Relaxed structures from a DFT study of these cases:
- F in place of one Al atom in the top plane of the Al-terminated γ-TiAl(110) surface; indices of the four-atom cell
- F in place of one Al atom 2.7 Å below the Al-terminated γ-TiAl(110) surface; indices of the four-atom cell
- F in place of one Al atom 5.5 Å below the Al-terminated γ-TiAl(110) surface; indices of the four-atom cell

They can include metastable forms, forms that only their symmetry keeps from distorting, and reference structures, such as a clean host or a free molecule. Many lattices were held, and may come from another functional. Learned potentials proposed many of the starting structures, and made any amorphous part.

A slab (29 Al, 1 F and 24 Ti atoms), relaxed in rev-vdW-DF2 with the first 18 atoms held:
54
Lattice="8.5959 0 0 -2.7507 7.9604 0 0 0 24.7" pbc="T T F"
Al 4.298 0 5.5
Al -0.459 1.327 5.5
Al 3.381 2.654 5.5
Al -1.375 3.98 5.5
Al 2.464 5.307 5.5
Al -2.292 6.634 5.5
Ti 1.92 0.663 6.904
Ti 5.759 1.99 6.904
Ti 1.003 3.317 6.904
Ti 4.842 4.644 6.904
Ti 0.086 5.97 6.904
Ti 3.925 7.297 6.904
Al 4.298 0 8.307
Al -0.459 1.327 8.307
Al 3.381 2.654 8.307
Al -1.375 3.98 8.307
Al 2.464 5.307 8.307
Al -2.292 6.634 8.307
Ti 1.925 0.666 9.721
Ti 5.754 1.988 9.727
Ti 1.007 3.317 9.728
Ti 4.841 4.645 9.733
Ti 0.092 5.97 9.739
Ti 3.918 7.294 9.734
Al 8.133 1.329 11.104
Al 3.382 2.659 11.113
Al -1.377 3.989 11.119
Al 2.46 5.308 11.137
Al -2.285 6.632 11.118
Al 1.544 7.955 11.121
Ti 1.921 0.665 12.473
Ti 5.753 1.995 12.491
Ti 0.99 3.321 12.497
Ti 4.845 4.652 12.515
Ti 3.922 7.302 12.505
Ti 0.099 5.975 12.55
Al 8.126 1.352 13.888
Al 3.37 2.652 13.894
Al 7.208 4.01 13.935
Al -2.273 6.623 13.933
Al 1.536 7.956 13.932
Al 2.462 5.324 13.972
Ti 1.865 0.682 15.266
Ti 5.755 2.01 15.331
Ti 0.941 3.336 15.287
Ti 4.817 4.66 15.314
Ti 3.998 7.364 15.266
Ti 0.156 5.999 15.555
Al -0.446 1.359 16.645
Al 3.287 2.69 16.599
Al 4.336 0.199 16.676
Al 7.169 3.998 16.663
Al 6.248 6.639 16.652
F 1.206 6.526 17.307

A slab (29 Al, 1 F and 24 Ti atoms), relaxed in rev-vdW-DF2 with the first 18 atoms held:
54
Lattice="8.5959 0 0 -2.7507 7.9604 0 0 0 24.7" pbc="T T F"
Al 4.298 0 5.5
Al -0.459 1.327 5.5
Al 3.381 2.654 5.5
Al -1.375 3.98 5.5
Al 2.464 5.307 5.5
Al -2.292 6.634 5.5
Ti 1.92 0.663 6.904
Ti 5.759 1.99 6.904
Ti 1.003 3.317 6.904
Ti 4.842 4.644 6.904
Ti 0.086 5.97 6.904
Ti 3.925 7.297 6.904
Al 4.298 0 8.307
Al -0.459 1.327 8.307
Al 3.381 2.654 8.307
Al -1.375 3.98 8.307
Al 2.464 5.307 8.307
Al -2.292 6.634 8.307
Ti 1.924 0.665 9.73
Ti 5.756 1.988 9.728
Ti 1.007 3.318 9.731
Ti 4.839 4.643 9.731
Ti 0.091 5.971 9.735
Ti 3.92 7.295 9.733
Al 8.136 1.323 11.112
Al 3.385 2.653 11.115
Al 7.219 3.981 11.113
Al 2.468 5.308 11.133
Al -2.292 6.631 11.118
Al 1.55 7.959 11.121
Ti 1.918 0.659 12.498
Ti 5.763 1.991 12.499
Ti 1.001 3.316 12.495
Ti 4.843 4.641 12.51
Ti 0.087 5.969 12.515
Ti 3.93 7.295 12.521
Al 4.302 0.002 13.911
Al 8.131 1.325 13.914
Al 3.395 2.644 13.896
Al -1.374 3.979 13.917
Al 6.303 6.626 13.925
Al 2.472 5.314 13.967
Ti 1.868 0.647 15.335
Ti 1.01 3.301 15.274
Ti 4.848 4.621 15.338
Ti 0.034 5.959 15.331
Ti 3.919 7.306 15.349
Ti 5.784 1.991 15.363
Al 4.273 0.025 16.603
Al -0.425 1.374 16.649
Al 3.373 2.605 16.589
Al -1.285 3.974 16.646
Al -2.094 6.689 16.794
F 4.689 6.065 16.936

A slab (29 Al, 1 F and 24 Ti atoms), relaxed in rev-vdW-DF2 with the first 18 atoms held:
54
Lattice="8.5959 0 0 -2.7507 7.9604 0 0 0 24.7" pbc="T T F"
Al 4.298 0 5.5
Al -0.459 1.327 5.5
Al 3.381 2.654 5.5
Al -1.375 3.98 5.5
Al 2.464 5.307 5.5
Al -2.292 6.634 5.5
Ti 1.92 0.663 6.904
Ti 5.759 1.99 6.904
Ti 1.003 3.317 6.904
Ti 4.842 4.644 6.904
Ti 0.086 5.97 6.904
Ti 3.925 7.297 6.904
Al 4.298 0 8.307
Al -0.459 1.327 8.307
Al 3.381 2.654 8.307
Al -1.375 3.98 8.307
Al 2.464 5.307 8.307
Al -2.292 6.634 8.307
Ti 1.916 0.66 9.722
Ti 5.772 1.988 9.724
Ti 0.997 3.317 9.725
Ti 4.853 4.653 9.728
Ti 0.088 5.97 9.737
Ti 3.92 7.297 9.729
Al 4.292 0.002 11.117
Al -0.453 1.331 11.137
Al 3.398 2.665 11.081
Al 7.212 3.973 11.121
Al 2.469 5.298 11.124
Al -2.294 6.638 11.121
Ti 1.935 0.655 12.482
Ti 5.72 1.98 12.496
Ti 0.991 3.333 12.487
Ti 4.843 4.651 12.504
Ti 0.071 5.961 12.506
Ti 3.914 7.287 12.496
Al 8.039 1.293 13.916
F 2.153 2.236 13.919
Al 7.213 3.957 13.923
Al 2.48 5.331 13.927
Al -2.289 6.666 13.924
Al 1.575 7.939 13.925
Ti 0.068 5.962 15.341
Ti 1.942 0.668 15.361
Ti 5.747 1.991 15.372
Ti 0.992 3.326 15.354
Ti 4.879 4.674 15.381
Ti 3.906 7.283 15.37
Al -0.44 1.335 16.627
Al 3.42 2.685 16.65
Al 4.282 0.019 16.663
Al -1.37 3.974 16.661
Al 2.466 5.278 16.655
Al -2.281 6.657 16.652

A slab (29 Al, 1 F and 24 Ti atoms), relaxed in rev-vdW-DF2 with the first 18 atoms held:
54
Lattice="8.5959 0 0 -2.7507 7.9604 0 0 0 24.7" pbc="T T F"
Al 4.298 0 5.5
Al -0.459 1.327 5.5
Al 3.381 2.654 5.5
Al -1.375 3.98 5.5
Al 2.464 5.307 5.5
Al -2.292 6.634 5.5
Ti 1.92 0.663 6.904
Ti 5.759 1.99 6.904
Ti 1.003 3.317 6.904
Ti 4.842 4.644 6.904
Ti 0.086 5.97 6.904
Ti 3.925 7.297 6.904
Al 4.298 0 8.307
Al -0.459 1.327 8.307
Al 3.381 2.654 8.307
Al -1.375 3.98 8.307
Al 2.464 5.307 8.307
Al -2.292 6.634 8.307
Ti 1.918 0.66 9.73
Ti 5.764 1.991 9.734
Ti 0.996 3.319 9.728
Ti 4.843 4.645 9.732
Ti 0.09 5.972 9.726
Ti 3.922 7.297 9.723
Al 4.305 0.005 11.119
Al -0.46 1.332 11.114
Al 3.385 2.651 11.123
Al 7.206 3.972 11.116
Al 2.475 5.313 11.113
Al 6.293 6.63 11.108
Ti 1.93 0.658 12.48
Ti 5.753 1.981 12.524
Ti 1.016 3.336 12.472
Ti 4.818 4.633 12.516
Ti 0.063 5.961 12.464
Ti 3.958 7.315 12.504
Al 4.315 0.014 13.907
Al -0.437 1.331 13.908
Al 7.184 3.958 13.914
Al 2.485 5.321 13.895
Al 6.284 6.627 13.899
Ti 1.035 3.326 15.247
Ti 0.063 5.971 15.195
Ti 1.933 0.63 15.298
Ti 5.849 1.984 15.399
Ti 4.895 4.677 15.408
Ti 3.963 7.31 15.389
Al -0.386 1.35 16.641
Al -1.125 4.054 16.622
Al 2.373 5.295 16.595
Al -2.231 6.637 16.632
Al 1.481 7.909 16.606
Al 3.004 2.51 16.804
F 4.749 3.112 16.95

A slab (29 Al, 1 F and 24 Ti atoms), relaxed in rev-vdW-DF2 with the first 18 atoms held:
54
Lattice="8.5959 0 0 -2.7507 7.9604 0 0 0 24.7" pbc="T T F"
Al 4.298 0 5.5
Al -0.459 1.327 5.5
Al 3.381 2.654 5.5
Al -1.375 3.98 5.5
Al 2.464 5.307 5.5
Al -2.292 6.634 5.5
Ti 1.92 0.663 6.904
Ti 5.759 1.99 6.904
Ti 1.003 3.317 6.904
Ti 4.842 4.644 6.904
Ti 0.086 5.97 6.904
Ti 3.925 7.297 6.904
Al 4.298 0 8.307
Al -0.459 1.327 8.307
Al 3.381 2.654 8.307
Al -1.375 3.98 8.307
Al 2.464 5.307 8.307
Al -2.292 6.634 8.307
Ti 1.918 0.65 9.724
Ti 5.728 1.98 9.721
Ti 0.977 3.324 9.725
Ti 4.841 4.65 9.726
Ti 0.071 5.96 9.731
Ti 3.918 7.288 9.717
Al 8.051 1.303 11.116
F 2.233 2.263 11.121
Al 7.203 3.953 11.116
Al 2.47 5.337 11.113
Al -2.299 6.655 11.118
Al 1.571 7.93 11.113
Ti 1.921 0.657 12.514
Ti 5.717 1.981 12.51
Ti 0.982 3.328 12.511
Ti 4.837 4.653 12.507
Ti 0.068 5.962 12.497
Ti 3.911 7.29 12.518
Al 4.287 0.004 13.92
Al -0.459 1.333 13.901
Al 7.206 3.974 13.916
Al 2.46 5.301 13.916
Al 6.297 6.642 13.92
Al 3.392 2.669 13.964
Ti 0.994 3.319 15.348
Ti 0.08 5.976 15.334
Ti 1.911 0.671 15.35
Ti 5.762 1.991 15.355
Ti 4.853 4.662 15.354
Ti 3.91 7.299 15.354
Al 4.284 0.006 16.662
Al 8.133 1.331 16.656
Al 3.375 2.663 16.667
Al -1.376 3.989 16.658
Al 2.453 5.307 16.657
Al -2.293 6.645 16.661
